Relaxed crystal structures

Cu(C10H10N4)(NO3)2 (P-1), relaxed in r2SCAN+rVV10:
{"group": "P-1", "cell": {"a": 5.801, "b": 7.088, "c": 9.143, "alpha": 82.81, "beta": 82.81, "gamma": 68.45}, "sites": [["Cu", "1a", 0, 0, 0], ["C", "2i", 0.0056, 0.4301, 0.5678], ["C", "2i", 0.1259, 0.3032, 0.8078], ["C", "2i", 0.1132, 0.824, 0.3067], ["C", "2i", 0.1365, 0.4336, 0.6839], ["C", "2i", 0.2413, 0.9715, 0.304], ["O", "2i", 0.1574, 0.7496, 0.8936], ["O", "2i", 0.4584, 0.8267, 0.9566], ["O", "2i", 0.4597, 0.4386, 0.1657], ["N", "2i", -0.0038, 0.8256, 0.1873], ["N", "2i", 0.1169, 0.6982, 0.4273], ["N", "2i", 0.3942, 0.7094, 0.8944], ["H", "2i", 0.1039, 0.1215, 0.3256], ["H", "2i", 0.2171, 0.2998, 0.9053], ["H", "2i", 0.2391, 0.5341, 0.6796], ["H", "2i", 0.3396, 0.9876, 0.1963], ["H", "2i", 0.37, 0.9222, 0.3901]]}

Cr(NH3)4O(OH)·2H2O (Cm), relaxed in r2SCAN+rVV10:
{"group": "Cm", "cell": {"a": 9.015, "b": 11.85, "c": 3.793, "beta": 102.65}, "sites": [["N", "4b", 0, 0.1268, 0], ["N", "4b", 0.1678, 0.369, 0.7171], ["H", "2a", 0.4769, 0, 0.3661], ["H", "4b", 0.0239, 0.1219, 0.2744], ["H", "4b", 0.0622, 0.3715, 0.7719], ["H", "4b", 0.0991, 0.1204, 0.9138], ["H", "4b", 0.1591, 0.3777, 0.4456], ["H", "4b", 0.2119, 0.2902, 0.7813], ["H", "4b", 0.3277, 0.0991, 0.5928], ["H", "4b", 0.3379, 0.0955, 0.007], ["H", "4b", 0.4555, 0.2949, 0.9298], ["Cr", "2a", 0.8319, 0, 0.8655], ["O", "2a", 0.3675, 0, 0.3116], ["O", "2a", 0.8291, 0, 0.3624], ["O", "4b", 0.3201, 0.1497, 0.7978]]}

Mo(NH3)4O(OH)·2H2O (Cm), relaxed in r2SCAN+rVV10:
{"group": "Cm", "cell": {"a": 8.889, "b": 11.938, "c": 3.969, "beta": 102.86}, "sites": [["N", "4b", 0.006, 0.1332, 0.002], ["N", "4b", 0.1635, 0.3583, 0.6356], ["H", "2a", 0.4761, 0, 0.3593], ["H", "4b", 0.0247, 0.1229, 0.2633], ["H", "4b", 0.0566, 0.3565, 0.6891], ["H", "4b", 0.1094, 0.1292, 0.9314], ["H", "4b", 0.1519, 0.3666, 0.3747], ["H", "4b", 0.2137, 0.2817, 0.7005], ["H", "4b", 0.3296, 0.0934, 0.5882], ["H", "4b", 0.3429, 0.0913, -0.0099], ["H", "4b", 0.462, 0.2883, 0.9453], ["Mo", "2a", 0.8292, 0, 0.8176], ["O", "2a", 0.3649, 0, 0.2967], ["O", "2a", 0.8274, 0, 0.3166], ["O", "4b", 0.3277, 0.144, 0.7872]]}

Tc(NH3)2O(OH)2 (C2), relaxed in r2SCAN+rVV10:
{"group": "C2", "cell": {"a": 10.163, "b": 3.804, "c": 5.723, "beta": 98.32}, "sites": [["Tc", "2a", 0, 0, 0], ["O", "2a", 0, 0.5002, 0], ["O", "4c", 0.1708, -0.0023, 0.8504], ["N", "4c", 0.1368, 0.006, 0.326], ["H", "4c", 0.2194, 0.2002, 0.924], ["H", "4c", 0.1102, 0.0669, 0.4871], ["H", "4c", 0.2102, 0.1771, 0.2911], ["H", "4c", 0.1793, 0.7636, 0.3433]]}

Re(NH3)2O(OH)2 (P1), relaxed in r2SCAN+rVV10:
{"group": "P1", "cell": {"a": 5.294, "b": 5.502, "c": 7.534, "alpha": 105.29, "beta": 110.06, "gamma": 96.82}, "sites": [["N", "1a", 0, 0, 0], ["N", "1a", 0.0484, 0.4399, 0.797], ["N", "1a", 0.5007, 0.9913, 0.5078], ["N", "1a", 0.5563, 0.4302, 0.3059], ["H", "1a", 0.0435, 0.5989, 0.7486], ["H", "1a", 0.0483, 0.7365, 0.4835], ["H", "1a", 0.0791, 0.086, 0.9196], ["H", "1a", 0.1303, 0.5098, 0.9498], ["H", "1a", 0.1588, 0.9318, 0.0785], ["H", "1a", 0.3516, 0.8386, 0.395], ["H", "1a", 0.3584, 0.3422, 0.275], ["H", "1a", 0.3739, 0.696, 0.6937], ["H", "1a", 0.5281, 0.7501, 0.9785], ["H", "1a", 0.541, 0.585, 0.2538], ["H", "1a", 0.6077, 0.0747, 0.4412], ["H", "1a", 0.6392, 0.9097, 0.5914], ["H", "1a", 0.6437, 0.5076, 0.4586], ["H", "1a", 0.8465, 0.3574, 0.7611], ["H", "1a", 0.8499, 0.8403, 0.8945], ["H", "1a", 0.8741, 0.677, 0.17], ["Re", "1a", 0.2854, 0.2163, 0.6631], ["Re", "1a", 0.7868, 0.214, 0.1616], ["O", "1a", 0.0045, 0.5693, 0.2065], ["O", "1a", 0.048, 0.2167, 0.4192], ["O", "1a", 0.0615, 0.8486, 0.6119], ["O", "1a", 0.5086, 0.5892, 0.7182], ["O", "1a", 0.5244, 0.2148, 0.9054], ["O", "1a", 0.576, 0.8552, 0.118]]}

Re(NH3)2O(OH)2·2H2O (C2), relaxed in r2SCAN+rVV10:
{"group": "C2", "cell": {"a": 10.493, "b": 3.846, "c": 7.635, "beta": 110.38}, "sites": [["Re", "2a", 0, 0.0005, 0], ["O", "2a", 0, 0.5007, 0], ["O", "4c", 0.2087, 0.0055, 0.0929], ["N", "4c", 0.9879, 0.9995, 0.2757], ["H", "4c", 0.2401, 0.8083, 0.035], ["H", "4c", 0.031, 0.7864, 0.3534], ["H", "4c", 0.0323, 0.2109, 0.3543], ["H", "4c", 0.8882, 0.9968, 0.2637], ["O", "4c", 0.3185, 0.9972, 0.4494], ["H", "4c", 0.2779, 0.9972, 0.3066], ["H", "4c", 0.2334, 0.68, 0.5128]]}

Re(NH3)2O(OH)2·2H2O (C2), relaxed in HSE06+D3:
{"group": "C2", "cell": {"a": 10.699, "b": 3.845, "c": 7.601, "beta": 110.25}, "sites": [["Re", "2a", 0, -0.0009, 0], ["O", "2a", 0, 0.4993, 0], ["O", "4c", 0.2036, 0.0029, 0.0887], ["N", "4c", 0.9927, 1.0009, 0.2783], ["H", "4c", 0.2354, 0.806, 0.0333], ["H", "4c", 0.0325, 0.7847, 0.3538], ["H", "4c", 0.0402, 0.2077, 0.3567], ["H", "4c", 0.8959, 1.0098, 0.2694], ["O", "4c", 0.3158, 1.001, 0.4457], ["H", "4c", 0.2746, 1.0007, 0.3035], ["H", "4c", 0.2329, 0.6834, 0.5139]]}

Re(NH3)2O(OH)2·2H2O (C2/m), relaxed in r2SCAN+rVV10:
{"group": "C2/m", "cell": {"a": 12.991, "b": 3.755, "c": 7.011, "beta": 113.78}, "sites": [["Re", "2a", 0, 0, 0], ["O", "2b", 0, 0.5, 0], ["O", "4i", 0.1348, 0, 0.9186], ["H", "4i", 0.2058, 0, 0.0397], ["N", "4i", 0.1153, 0, 0.3244], ["H", "4i", 0.1976, 0, 0.3415], ["H", "8j", 0.1061, 0.2145, 0.4058], ["O", "4i", 0.3489, 0, 0.3256], ["H", "8j", 0.3602, 0.2049, 0.245]]}

Re(NH3)2O(OH)2·2H2O (P-1), relaxed in r2SCAN+rVV10:
{"group": "P-1", "cell": {"a": 6.747, "b": 7.624, "c": 6.967, "alpha": 89.99, "beta": 113.14, "gamma": 73.73}, "sites": [["Re", "1a", 0, 0, 0], ["Re", "1c", 0, 0.5, 0], ["O", "2i", 0.0009, 0.242, 0.0006], ["O", "2i", 0.2697, 0.9327, 0.9133], ["O", "2i", 0.2666, 0.4346, 0.9176], ["H", "2i", 0.4126, 0.8996, 0.0356], ["H", "2i", 0.4099, 0.3946, 0.0403], ["N", "2i", 0.2376, 0.9404, 0.3263], ["N", "2i", 0.2251, 0.4447, 0.3275], ["H", "2i", 0.4023, 0.8988, 0.3422], ["H", "2i", 0.3892, 0.4031, 0.3404], ["H", "2i", 0.22, 0.0512, 0.4074], ["H", "2i", 0.2193, 0.8395, 0.4081], ["H", "2i", 0.2103, 0.5557, 0.409], ["H", "2i", 0.2085, 0.3422, 0.4093], ["O", "2i", 0.7085, 0.8225, 0.329], ["O", "2i", 0.6794, 0.3289, 0.3143], ["H", "2i", 0.7277, 0.92, 0.2467], ["H", "2i", 0.7279, 0.7176, 0.246], ["H", "2i", 0.7114, 0.4212, 0.2385], ["H", "2i", 0.7114, 0.2186, 0.239]]}

Re(NH3)2O(OH)2·2H2O (P-1), relaxed in HSE06+D3:
{"group": "P-1", "cell": {"a": 6.86, "b": 7.629, "c": 6.927, "alpha": 89.96, "beta": 113.48, "gamma": 73.94}, "sites": [["Re", "1a", 0, 0, 0], ["Re", "1c", 0, 0.5, 0], ["O", "2i", 0.0004, 0.2425, 0.0001], ["O", "2i", 0.2607, 0.935, 0.9103], ["O", "2i", 0.2587, 0.4361, 0.9147], ["H", "2i", 0.4008, 0.9024, 0.0336], ["H", "2i", 0.3996, 0.3975, 0.0383], ["N", "2i", 0.2392, 0.9402, 0.3261], ["N", "2i", 0.2293, 0.4432, 0.3275], ["H", "2i", 0.3993, 0.9002, 0.3385], ["H", "2i", 0.3886, 0.4026, 0.3366], ["H", "2i", 0.2244, 0.0497, 0.4087], ["H", "2i", 0.2247, 0.8384, 0.4095], ["H", "2i", 0.2177, 0.5531, 0.4101], ["H", "2i", 0.216, 0.3403, 0.4111], ["O", "2i", 0.6972, 0.8251, 0.323], ["O", "2i", 0.6714, 0.3312, 0.3078], ["H", "2i", 0.7243, 0.92, 0.2459], ["H", "2i", 0.7235, 0.7193, 0.2441], ["H", "2i", 0.7088, 0.4215, 0.2361], ["H", "2i", 0.7094, 0.2201, 0.2376]]}

Re(NH3)2O(OH)2·2H2O (P21/c), relaxed in r2SCAN+rVV10:
{"group": "P2_1/a", "cell": {"a": 10.44, "b": 3.839, "c": 7.736, "beta": 110.82}, "sites": [["Re", "2a", 0, 0, 0], ["O", "2c", 0, 0.5, 0], ["O", "4e", 0.2107, 0.0072, 0.0976], ["N", "4e", 0.9826, 1.0124, 0.2692], ["H", "4e", 0.2428, 0.8108, 0.0414], ["H", "4e", -0.0078, 0.7748, 0.3312], ["H", "4e", 0.0508, 0.1754, 0.3619], ["H", "4e", 0.8873, 1.1055, 0.2527], ["O", "4e", 0.3196, 0.9653, 0.4509], ["H", "4e", 0.2764, 0.973, 0.3104], ["H", "4e", 0.2263, 0.6551, 0.5067]]}
